Relaxed structures: amorphous Hf49Al27Ti24 oxide

A learned potential made each cell by melting and quenching, and DFT then relaxed it at 0 K.

A cell of the glass, with its volume free (Al10Hf17O65Ti8), relaxed in r2SCAN+rVV10:
100
Lattice="10.608 0 0 0 10.608 0 0 0 10.608" pbc="T T T"
O 0.091 5.849 0.067
O 8.32 4.147 0.154
Al 8.888 5.761 0.474
O 0.089 2.413 0.661
O 4.404 5.899 0.844
O 1.827 7.756 0.935
Al 3.727 2.077 0.979
Hf 8.051 8.69 1.032
O 9.677 9.733 0.954
Ti 5.742 4.806 1.141
O 7.118 6.073 1.283
Hf 6.394 1.184 1.4
O 8.552 1.586 1.598
O 5.214 2.962 1.576
O 4.442 0.616 1.783
Hf 0.096 0.675 1.796
O 1.52 4.494 1.76
O 6.493 9.794 1.796
O 1.809 10.34 2.017
O 9.423 6.167 2.137
Hf 0.811 6.315 2.281
O 2.686 2.193 2.482
Al 2.229 8.642 2.549
O 8.233 8.33 3.042
O 2.786 6.892 3.122
Al 5.365 9.315 3.112
Al 3.128 0.563 3.202
O 5.743 4.832 3.202
Hf 7.751 5.646 3.242
O 0.574 8.179 3.231
O 6.806 1.798 3.299
O 0.003 2.278 3.311
Al 8.669 2.167 3.421
O 8.41 3.902 3.351
O 5.738 7.578 3.411
O 3.637 9.397 3.365
O 9.943 0.069 3.597
Hf 1.599 3.477 3.576
Al 9.721 8.969 3.758
Ti 5.453 2.866 4.012
O 0.633 5.305 4.091
Hf 4.326 6.138 4.113
O 3.567 4.101 4.447
O 4.407 1.348 4.519
O 1.851 0.56 4.551
O 6.059 9.879 4.677
O 8.501 6.408 4.893
Hf 7.148 8.161 5.003
Ti 0.311 1.13 5.195
O 8.86 1.832 5.171
O 6.419 3.282 5.407
O 9.017 8.905 5.364
O 1.332 2.923 5.524
O 5.926 6.473 5.573
Hf 10.273 5.896 5.811
O 3.514 6.185 6.014
O 0.778 7.588 6.104
Al 8.054 3.029 6.18
O 4.116 8.744 6.173
Hf 4.873 0.221 6.252
O 9.435 4.158 6.433
Hf 3.026 4.088 6.5
O 0.539 10.013 6.519
Al 9.967 8.595 6.807
Ti 4.968 7.223 6.928
O 6.533 8.486 6.911
O 1.206 5.038 6.964
Hf 2.246 8.689 6.989
O 10.527 1.632 7.124
O 4.282 2.136 7.09
O 9.186 7.048 7.401
Ti 0.283 3.422 7.472
O 3.112 10.545 7.474
O 6.267 0.606 7.668
O 7.527 2.986 7.833
O 4.508 4.505 7.824
O 2.099 2.959 8.01
O 8.866 9.568 7.973
Hf 0.028 0.098 8.444
Hf 5.73 2.729 8.504
O 3.123 7.441 8.45
Hf 7.674 7.88 8.506
O 5.796 6.869 8.64
O 0.731 8.654 8.573
Ti 2.937 1.436 8.684
Al 7.544 0.282 8.887
O 10.376 3.597 9.2
O 9.13 1.027 9.327
Hf 4.274 5.703 9.432
O 1.565 0.607 9.563
O 2.291 5.335 9.642
O 4.403 1.551 9.795
Hf 1.374 7.143 9.76
O 7.182 9.417 9.846
O 5.654 4.253 9.972
O 6.959 1.668 10.096
O 8.559 7.264 10.224
Ti 8.97 2.53 10.486
O 2.61 2.929 10.536
Ti 1.176 3.945 10.56

A cell of the glass, with its volume free (Al8Hf17O64Ti9), relaxed in r2SCAN+rVV10:
98
Lattice="10.4394 0 0 0 10.4394 0 0 0 10.4394" pbc="T T T"
Hf 2.171 4.121 0.114
O 0.341 5.091 0.238
O 2.232 7.953 0.223
O 9.093 1.286 0.265
Hf 4.818 1.494 0.361
O 7.458 8.725 0.363
Hf 9.316 9.671 0.544
O 4.003 3.352 0.718
O 8.642 6.01 0.949
Al 7.891 2.365 1.104
Hf 2.314 9.924 1.061
Ti 6.935 6.922 1.25
O 3.048 5.608 1.587
O 4.127 0.193 1.808
O 6.253 2.017 1.767
Al 2.092 7.067 1.802
O 0.436 9.363 1.824
Ti 9.918 4.949 2.017
O 1.09 3.794 2.206
O 8.642 3.489 2.277
O 1.691 1.005 2.428
Hf 4.62 4.567 2.372
O 6.449 5.485 2.36
O 5.647 7.85 2.454
O 8.779 10.392 2.54
O 0.528 6.617 2.576
O 2.77 8.498 2.582
O 3.702 2.922 3.234
Ti 1.849 2.587 3.319
O 6.147 10.359 3.263
O 8.063 7.43 3.386
Hf 0.192 0.04 3.539
Hf 4.42 9.215 3.479
Hf 5.472 1.724 3.786
O 5.981 3.681 3.907
O 9.462 5.154 3.896
Hf 7.692 9.37 3.877
O 4.496 5.66 4.145
O 0.024 1.99 4.197
Ti 7.978 3.812 4.204
Hf 6.243 6.654 4.165
Ti 10.071 6.936 4.304
O 7.505 1.929 4.428
O 3.993 0.526 4.509
O 9.81 8.844 4.562
O 5.966 8.495 4.996
O 1.517 10.166 5.106
O 2.119 2.466 5.217
O 7.169 5.225 5.238
O 3.455 8.507 5.214
O 1.205 6.936 5.325
Al 2.755 0.864 5.74
O 8.025 10.215 5.677
O 8.859 3.372 5.873
Hf 5.212 4.381 5.858
Al 1.79 8.536 5.896
Al 8.171 1.584 6.035
O 5.184 2.286 5.971
Ti 0.389 2.62 6.056
O 9.157 6.9 6.082
O 3.362 4.474 6.333
O 0.551 4.484 6.559
O 5.276 6.58 6.637
O 9.743 1.184 6.772
Hf 4.698 8.558 6.798
Hf 9.034 8.929 6.854
Al 9.623 5.528 7.099
O 3.591 0.272 7.215
Hf 2.156 5.689 7.153
O 0.544 9.014 7.196
O 6.051 10.026 7.265
O 1.486 1.661 7.417
O 7.238 1.942 7.526
O 2.689 7.746 7.483
Ti 5.415 1.316 7.563
O 6.203 4.419 7.697
O 7.649 7.923 7.926
O 0.334 6.388 8.26
Hf 6.411 6.373 8.339
Ti 7.711 3.499 8.518
O 8.425 5.469 8.508
Al 2.758 1.409 8.637
O 9.512 3.156 8.576
O 4.341 2.253 8.748
O 8.752 10.044 8.694
Hf 10.225 1.341 8.831
O 5.332 8.18 8.796
O 2.644 5.127 8.968
Hf 1.176 8.21 8.988
Ti 6.783 9.372 9.07
O 6.141 0.564 9.6
O 1.569 2.343 9.776
Al 9.612 6.133 9.829
O 0.751 10.111 9.816
O 3.276 0.292 9.92
O 9.905 7.876 10.021
O 7.208 3.251 10.157
O 6.112 6.213 10.302

A cell of the glass, with its volume free (Al10Hf17O65Ti8), relaxed in r2SCAN+rVV10:
100
Lattice="10.5014 0 0 0 10.5014 0 0 0 10.5014" pbc="T T T"
O 6.071 2.053 0.112
Al 5.964 8.574 0.13
O 4.242 3.639 0.244
O 1.563 2.954 0.258
O 9.159 5.749 0.444
O 3.76 1.103 0.514
O 9.701 0.932 0.743
O 4.315 8.902 0.703
O 1.559 0.074 1.048
Hf 7.685 1.261 1.018
O 6.832 9.902 1.024
O 6.956 7.503 1.215
Hf 10.285 3.405 1.282
Ti 2.809 4.545 1.362
Hf 0.118 7.004 1.422
Ti 7.485 5.787 1.526
O 2.217 7.852 1.605
Ti 4.766 2.236 1.666
O 0.973 5.025 1.677
O 9.63 8.734 1.655
O 8.309 3.183 1.753
Al 7.875 8.921 2.129
Hf 3.224 9.928 2.063
Hf 0.057 0.187 2.506
O 3.688 3.443 2.61
O 6.262 4.847 2.562
O 6.322 1.941 2.658
O 8.789 6.31 2.747
O 8.46 0.148 2.793
O 0.313 2.169 2.803
O 3.332 5.809 2.804
O 4.086 0.914 3.043
Al 2.628 7.36 3.387
O 4.085 8.591 3.405
O 1.653 9.658 3.448
O 0.724 7.132 3.48
Hf 7.508 3.333 3.677
O 7.238 8.626 3.752
O 9.391 4.093 3.95
Hf 4.662 4.798 4.073
Hf 9.839 5.996 4.531
Al 4.802 1.192 4.63
O 10.334 0.391 4.711
O 8.233 1.928 4.849
Hf 5.58 8.518 4.79
O 4.86 2.908 4.942
Hf 8.21 10.403 4.869
O 6.065 0.044 5.007
Hf 10.462 2.588 4.993
O 6.657 4.641 4.988
O 4.982 6.614 4.977
O 2.49 7.572 5.186
O 9.412 8.615 5.181
Hf 0.918 8.967 5.219
O 1.882 2.531 5.264
O 0.61 4.932 5.579
O 3.442 4.922 5.743
O 3.715 0.884 5.994
O 8.589 6.231 6.031
Al 3.649 6.688 6.355
O 6.766 7.832 6.437
Hf 3.295 3.037 6.464
Ti 6.894 5.582 6.52
O 10.007 2.448 6.91
O 0.235 7.402 6.895
O 4.44 8.502 6.906
O 8.045 10.085 6.925
O 1.662 9.642 6.952
Hf 8.741 8.082 7.15
Al 1.126 5.515 7.171
O 7.391 4.266 7.597
O 5.201 6.016 7.551
Hf 3.53 10.228 7.558
O 1.981 3.956 7.738
O 2.414 6.68 7.725
Al 5.789 7.692 7.998
O 5.415 0.81 8.165
Al 7.01 0.072 8.268
O 4.707 3.603 8.268
O 10.294 5.09 8.28
O 7.778 6.817 8.44
Ti 1.147 8.211 8.368
Hf 0.39 3 8.503
O 3.025 1.482 8.657
O 9.918 9.074 8.741
O 6.435 9.058 8.963
O 0.665 1.044 9.123
Hf 8.482 5.018 9.109
O 2.74 9.024 9.137
Ti 4.713 2.128 9.332
O 8.095 0.748 9.43
Ti 4.92 5.165 9.484
Al 9.747 0.163 9.583
O 4.996 7.201 9.647
O 9.418 3.287 9.89
O 1.057 7.334 10.026
Al 2.047 1.262 10.29
O 6.572 5.082 10.251
Ti 3.089 7.649 10.411
O 3.269 5.749 10.474

A cell of the glass, with its volume free (Al10Hf17O65Ti8), relaxed in r2SCAN+rVV10:
100
Lattice="10.5391 0 0 0 10.5391 0 0 0 10.5391" pbc="T T T"
O 9.893 9.004 0.524
Ti 3.983 9.955 0.478
O 1.172 3.019 0.922
O 5.763 8.661 0.904
O 4.379 5.843 0.966
O 1.521 7.311 0.97
Al 10.279 7.303 0.96
O 8.596 6.717 1.152
O 0.965 0.377 1.346
O 7.191 4.68 1.409
O 4.72 3.409 1.52
Hf 9.419 0.113 1.61
Al 5.799 1.982 1.691
O 3.487 8.492 1.672
Hf 6.615 6.907 1.795
O 4.917 0.417 1.855
O 10.156 4.689 1.854
O 7.446 0.602 2.219
Al 6.226 9.776 2.397
Al 4.117 4.74 2.524
O 2.364 4.834 2.482
Ti 2.034 8.077 2.646
O 7.562 8.577 2.599
O 9.833 1.744 2.742
Ti 8.559 4.84 2.695
Ti 1.102 3.637 2.764
O 0.065 7.438 2.816
O 5.253 6.033 3.333
O 6.252 2.401 3.38
O 8.081 6.36 3.579
O 2.214 9.665 3.639
O 9.674 9.877 3.601
O 1.712 2.197 3.697
Hf 8.165 1.709 3.954
O 5.459 9.33 3.98
O 8.49 3.657 4.105
Ti 8.792 8.176 4.053
Hf 0.66 0.606 4.232
O 4.221 3.895 4.196
Al 0.537 6.388 4.177
O 0.447 4.658 4.339
O 2.234 6.983 4.255
Al 3.811 9.759 4.485
O 3.841 0.861 5.09
Hf 5.216 2.359 5.112
Ti 5.043 5.364 5.11
O 9.795 1.656 5.306
O 10.254 7.476 5.308
O 7.73 8.702 5.317
O 6.875 1.047 5.437
Al 5.96 8.412 5.667
O 4.034 8.459 5.724
O 6.107 4.044 5.881
Al 2.898 7.156 5.94
Hf 10.201 3.592 5.973
O 9.125 5.416 6.006
O 6.17 6.607 6.026
O 1.469 0.039 6.065
O 3.544 5.547 6.289
Al 2.655 1.404 6.391
O 1.519 2.794 6.466
O 3.938 2.66 6.905
Al 7.037 0.293 7.011
Hf 7.494 5.058 6.983
O 0.754 5.04 7.229
Hf 10.271 6.784 7.22
O 1.819 7.569 7.209
O 6.131 9.321 7.241
O 8.62 3.294 7.272
Hf 2.572 4.144 7.717
O 3.223 0.471 7.828
O 8.512 0.594 7.899
O 6.287 1.644 7.912
O 10.376 8.71 7.936
Hf 1.799 9.519 7.937
O 8.441 6.437 8.166
Hf 4.539 1.655 8.819
O 6.985 4.313 8.925
O 4.5 7.084 8.855
Hf 7.995 2.336 9.047
O 0.769 0.273 9.126
O 1.361 3.001 9.067
O 4.16 3.657 9.162
Hf 5.969 8.411 9.227
Hf 9.38 9.849 9.193
O 7.859 8.672 9.371
O 2.191 5.353 9.483
O 5.177 10.277 9.633
O 2.809 8.971 9.716
O 9.361 3.76 9.866
Hf 8.396 5.606 10.009
O 10.359 6.176 9.977
Ti 0.641 4.29 10.177
O 6.505 6.449 10.284
Hf 3.12 6.925 10.28
O 8.963 1.037 10.399
Hf 5.505 4.42 10.433
O 3.26 1.133 10.494
Ti 1.444 1.388 10.5
O 6.302 2.332 10.479

A cell of the glass, with its volume free (Al10Hf17O67Ti9), relaxed in r2SCAN+rVV10:
103
Lattice="10.6734 0 0 0 10.6734 0 0 0 10.6734" pbc="T T T"
Hf 5.607 8.86 0.054
O 3.755 9.938 0.123
O 2.528 1.44 0.172
O 3.949 4.5 0.401
O 1.677 6.226 0.522
Al 3.428 6.181 0.585
Ti 9.613 8.801 0.686
O 9.175 5.141 1.014
O 1.096 3.599 1.32
Hf 2.964 2.992 1.376
O 0.898 9.307 1.401
O 6.484 7 1.489
O 9.574 1.675 1.644
Al 7.454 5.431 1.607
Hf 2.491 10.49 1.585
O 7.121 0.867 1.687
Hf 0.317 5.45 1.875
O 6.22 4.199 2.047
O 3.932 6.531 2.232
O 10.18 7.342 2.173
O 5.324 9.356 2.172
O 4.087 1.362 2.258
O 8.841 9.433 2.407
Al 8.659 0.511 2.746
Ti 0.077 2.35 2.702
O 1.793 1.553 2.758
Ti 5.437 7.62 2.791
Al 1.153 8.257 2.828
Hf 5.72 0.552 3.119
O 3.143 3.909 3.321
O 8.106 5.725 3.339
O 1.629 6.535 3.287
O 2.596 9.347 3.304
O 10.532 4.113 3.406
Ti 6.308 3.997 3.826
Hf 8.893 7.762 3.819
O 10.065 0.926 3.931
O 8.058 3.25 3.922
Ti 3.3 5.72 3.923
O 6.793 7.918 3.996
O 5.445 2.431 4.066
O 7.445 0.522 4.269
O 0.189 8.571 4.268
Hf 3.268 1.992 4.377
Al 9.192 4.681 4.445
O 5.261 5.509 4.361
O 4.178 7.583 4.455
O 4.345 0.247 4.706
O 10.002 6.268 4.89
O 1.687 1.126 5.434
O 8.883 9.144 5.368
Hf 3.621 9.2 5.403
Hf 10.661 10.348 5.468
O 2.477 5.863 5.598
Ti 0.905 7.004 5.577
Ti 5.872 7.041 5.556
Hf 7.876 2.234 5.699
O 9.453 3.73 6.014
O 6.687 3.856 6.04
O 1.658 8.99 6.021
O 3.434 2.973 6.066
O 7.429 6.431 6.064
O 5.675 8.894 6.055
Hf 7.305 10.046 6.287
O 9.145 0.802 6.492
O 6.579 1.124 6.731
O 5 6.198 7.07
O 1.418 3.962 7.23
O 0.443 6.859 7.248
Hf 1.855 1.858 7.354
O 3.538 8.51 7.404
Hf 3.509 4.459 7.508
O 0.611 10.603 7.522
Hf 6.891 5.089 7.569
Ti 10.314 3.882 7.718
Al 2.034 9.453 7.825
O 3.077 0.285 7.976
O 8.261 9.563 8.023
O 0.008 2.212 8.315
O 8.468 4.127 8.421
Al 4.323 7.315 8.428
O 3.252 2.738 8.644
O 5.305 4.349 8.632
O 2.89 6.04 8.623
O 8.05 6.574 8.564
Hf 9.482 0.493 8.653
O 5.937 8.151 8.799
Al 7.696 8.219 8.966
Hf 1.034 6.812 9.235
O 10.619 4.964 9.261
O 1.556 8.642 9.254
Hf 4.075 0.986 9.588
O 8.204 1.59 9.592
Ti 8.889 5.444 9.81
O 5.908 0.006 9.855
O 9.874 7.266 10.186
O 4.264 7.341 10.291
O 9.982 10.135 10.263
Al 5.563 4.095 10.381
O 5.459 2.35 10.536
O 7.055 5.025 10.495
Al 6.9 1.266 10.635
O 7.723 8.73 10.662
